Relaxed point defects in Rh4SiGa3 (R3)

Each is one defect in a periodic cell, named by the atoms that it adds and removes. Nearby atoms may have rearranged, and its site needn't be the most stable one. Unless it was free, the lattice is the bulk crystal's, which may come from another functional.

One Rh vacancy (Ga24Rh31Si8), relaxed in r2SCAN:
63
Lattice="-6.8389 3.9484 5.4379 -6.8389 -3.9484 -5.4379 0 -7.8969 5.4379" pbc="T T T"
Ga -7.449 -5.529 -3.489
Ga -5.165 -3.686 -3.489
Ga -7.903 -2.63 -3.489
Rh -5.866 -5.332 -1.536
Rh -8.524 -4.099 -1.536
Rh -6.127 -2.414 -1.536
Ga -7.437 -9.631 -0.754
Ga -5.156 -7.663 -0.778
Ga -7.902 -6.606 -0.786
Ga -10.897 -3.548 -0.778
Ga -4.006 -3.541 -0.786
Ga -8.608 -1.699 -0.786
Ga -1.619 -1.625 -0.754
Ga -11.461 -0.589 -0.754
Ga -4.463 -0.634 -0.778
Si -6.839 -3.948 0.206
Rh -5.858 -9.308 1.185
Rh -8.506 -8.08 1.178
Rh -6.125 -6.352 1.166
Rh -9.277 -3.365 1.166
Rh -2.427 -3.327 1.178
Rh -11.97 -2.118 1.185
Rh -5.115 -2.128 1.166
Rh -9.583 -0.439 1.178
Rh -2.688 -0.42 1.185
Ga -10.864 -7.533 1.91
Ga -4.026 -7.501 1.932
Ga -8.571 -5.677 1.943
Ga -1.722 -5.642 1.91
Ga -11.322 -4.608 1.932
Ga -4.476 -4.584 1.943
Ga -7.47 -1.584 1.943
Ga -5.169 0.264 1.932
Ga -7.931 1.33 1.91
Rh -6.839 -3.948 2.608
Si -6.832 -7.9 2.915
Si -10.264 -1.979 2.915
Si -3.42 -1.967 2.915
Rh -9.322 -7.304 3.899
Rh -2.369 -7.321 3.859
Rh -11.995 -6.134 3.859
Rh -5.1 -6.091 3.894
Rh -9.564 -4.383 3.894
Rh -2.691 -4.421 3.899
Rh -5.853 -1.371 3.894
Rh -8.503 -0.12 3.899
Rh -6.153 1.609 3.859
Ga -7.465 -5.544 4.644
Ga -5.144 -3.693 4.644
Ga -7.908 -2.608 4.644
Rh -6.847 -7.902 5.315
Rh -10.259 -1.964 5.315
Rh -3.411 -1.979 5.315
Si -3.385 -5.97 5.628
Si -10.316 -5.929 5.628
Si -6.815 0.053 5.628
Rh -5.885 -5.331 6.604
Rh -8.513 -4.083 6.604
Rh -6.118 -2.431 6.604
Rh -10.252 -5.904 8.04
Rh -3.438 -5.926 8.04
Rh -6.826 -0.015 8.04
Si -6.839 -3.948 8.463

One Ga vacancy (Ga23Rh32Si8), relaxed in r2SCAN:
63
Lattice="-6.8389 3.9484 5.4379 -6.8389 -3.9484 -5.4379 0 -7.8969 5.4379" pbc="T T T"
Ga -7.447 -5.53 -3.501
Ga -5.145 -3.684 -3.503
Ga -7.918 -2.619 -3.5
Rh -8.525 -4.09 -1.551
Rh -5.884 -5.296 -1.515
Rh -6.133 -2.393 -1.547
Ga -7.446 -9.488 -0.787
Ga -5.165 -7.618 -0.793
Ga -7.91 -6.567 -0.779
Ga -10.869 -3.565 -0.778
Ga -4.041 -3.566 -0.786
Ga -1.729 -1.721 -0.791
Ga -11.324 -0.654 -0.775
Ga -4.49 -0.646 -0.767
Ga -8.548 -1.714 -0.697
Si -6.867 -3.866 0.228
Rh -5.862 -9.275 1.172
Rh -8.533 -8.067 1.175
Rh -6.148 -6.371 1.201
Rh -2.453 -3.356 1.173
Rh -9.27 -3.344 1.18
Rh -5.131 -2.151 1.18
Rh -11.926 -2.132 1.195
Rh -9.566 -0.422 1.165
Rh -2.728 -0.448 1.17
Ga -10.88 -7.516 1.937
Ga -4.033 -7.515 1.931
Ga -8.568 -5.655 1.927
Ga -1.736 -5.66 1.923
Ga -11.32 -4.585 1.938
Ga -4.501 -4.605 1.933
Ga -5.213 0.229 1.931
Ga -7.893 1.251 1.925
Rh -6.84 -3.92 2.601
Si -6.855 -7.916 2.932
Si -3.438 -1.975 2.911
Si -10.17 -1.942 2.901
Rh -9.275 -7.314 3.884
Rh -2.433 -7.302 3.884
Rh -11.934 -6.08 3.891
Rh -5.084 -6.075 3.914
Rh -9.55 -4.401 3.892
Rh -2.712 -4.396 3.892
Rh -5.866 -1.385 3.859
Rh -8.537 -0.164 3.881
Rh -6.137 1.514 3.905
Ga -5.162 -3.679 4.649
Ga -7.915 -2.601 4.581
Ga -7.445 -5.53 4.651
Rh -6.84 -7.883 5.318
Rh -10.267 -1.98 5.316
Rh -3.416 -1.976 5.316
Si -10.253 -5.947 5.642
Si -3.411 -5.933 5.646
Si -6.85 -0.033 5.624
Rh -5.873 -5.317 6.624
Rh -8.518 -4.1 6.594
Rh -6.138 -2.399 6.597
Rh -10.248 -5.914 8.048
Rh -3.437 -5.938 8.045
Rh -6.844 0.009 8.041
Si -6.852 -3.941 8.351
Rh -6.834 -3.953 10.761

One Si vacancy (Ga24Rh32Si7), relaxed in r2SCAN:
63
Lattice="-6.8389 3.9484 5.4379 -6.8389 -3.9484 -5.4379 0 -7.8969 5.4379" pbc="T T T"
Ga -7.456 -5.544 -3.518
Ga -5.148 -3.685 -3.518
Ga -7.912 -2.616 -3.518
Rh -5.837 -5.306 -1.564
Rh -8.516 -4.137 -1.564
Rh -6.164 -2.402 -1.564
Ga -7.469 -9.478 -0.786
Ga -5.167 -7.645 -0.804
Ga -7.906 -6.516 -0.77
Ga -4.081 -3.589 -0.77
Ga -10.876 -3.548 -0.804
Ga -8.529 -1.74 -0.77
Ga -1.735 -1.73 -0.786
Ga -4.473 -0.652 -0.804
Ga -11.312 -0.638 -0.786
Rh -6.839 -3.948 0.581
Rh -5.858 -9.285 1.163
Rh -8.511 -8.025 1.166
Rh -6.124 -6.421 1.185
Rh -2.472 -3.359 1.166
Rh -9.337 -3.331 1.185
Rh -11.951 -2.129 1.163
Rh -5.055 -2.093 1.185
Rh -9.533 -0.462 1.166
Rh -2.707 -0.431 1.163
Ga -10.843 -7.485 1.94
Ga -8.439 -5.55 1.946
Ga -1.774 -5.649 1.94
Ga -4.651 -4.533 1.946
Ga -7.426 -1.761 1.946
Ga -7.899 1.288 1.94
Ga -4.033 -7.525 1.96
Ga -11.339 -4.59 1.96
Ga -5.144 0.27 1.96
Si -6.844 -7.926 2.931
Si -10.281 -1.955 2.931
Si -3.391 -1.964 2.931
Rh -9.238 -7.292 3.88
Rh -2.431 -7.3 3.895
Rh -11.945 -6.09 3.895
Rh -5.11 -6.056 3.922
Rh -9.528 -4.392 3.922
Rh -2.743 -4.354 3.88
Rh -5.878 -1.398 3.922
Rh -8.535 -0.199 3.88
Rh -6.14 1.544 3.895
Ga -7.44 -5.53 4.677
Ga -5.168 -3.678 4.677
Ga -7.908 -2.636 4.677
Rh -6.806 -7.897 5.337
Rh -10.275 -2.002 5.337
Rh -3.435 -1.946 5.337
Si -10.239 -5.945 5.638
Si -3.41 -5.895 5.638
Si -6.867 -0.006 5.638
Rh -5.864 -5.324 6.629
Rh -8.517 -4.105 6.629
Rh -6.135 -2.417 6.629
Rh -10.248 -5.945 8.046
Rh -3.404 -5.903 8.046
Rh -6.863 0.003 8.046
Si -6.839 -3.948 8.374
Rh -6.839 -3.948 10.769
